Relaxed structures: W(110) on ZrC(001) (rock salt structure)

The metal film is strained to fit the substrate, and the learned potential PET-MAD placed it. DFT then relaxed the substrate's upper half and the film's two nearest planes, with the rest of the film rigid.

The substrate's slab alone (16 C and 16 Zr atoms), relaxed in r2SCAN+rVV10:
32
Lattice="3.3255 3.3255 0 -6.651 6.651 0 0 0 27.0349" pbc="T T F"
C 0 -0.001 5.5
C 0 3.325 5.5
C -3.325 6.65 5.5
C 0 6.65 5.5
Zr -1.663 1.663 5.564
Zr 1.663 1.663 5.564
Zr -4.988 4.988 5.564
Zr -1.663 4.988 5.564
Zr 0 0 7.835
C -1.663 1.663 7.835
C 1.663 1.663 7.835
Zr -3.325 3.325 7.835
Zr 0 3.325 7.835
C -4.988 4.988 7.835
C -1.663 4.988 7.835
Zr -3.325 6.651 7.835
C 0 0 10.194
Zr -1.663 1.663 10.168
Zr 1.663 1.663 10.168
C -3.325 3.325 10.194
C 0 3.326 10.194
Zr -4.988 4.988 10.168
Zr -1.663 4.988 10.168
C -3.325 6.651 10.194
Zr 0 0 12.45
Zr -3.326 3.326 12.45
Zr 0 3.326 12.45
Zr -3.325 6.651 12.45
C -1.663 1.663 12.505
C 1.663 1.663 12.505
C -4.988 4.989 12.504
C -1.663 4.989 12.505

The strained film alone (24 W atoms), relaxed in r2SCAN+rVV10:
24
Lattice="3.3255 3.3255 0 -6.651 6.651 0 0 0 27.0349" pbc="T T F"
W 0.963 1.412 14.845
W -1.254 3.629 14.845
W 1.518 4.183 14.845
W -3.471 5.846 14.845
W -0.699 6.4 14.845
W -2.916 8.617 14.845
W -0.144 2.52 16.954
W 2.627 3.074 16.954
W -2.361 4.737 16.954
W 0.411 5.291 16.954
W -4.578 6.954 16.954
W -1.807 7.508 16.954
W 0.965 1.412 19.167
W -1.252 3.629 19.167
W 1.519 4.183 19.167
W -3.469 5.846 19.167
W -0.698 6.4 19.167
W -2.915 8.617 19.167
W -0.143 2.52 21.403
W 2.628 3.075 21.403
W -2.36 4.737 21.403
W 0.411 5.292 21.403
W -4.577 6.954 21.403
W -1.806 7.509 21.403
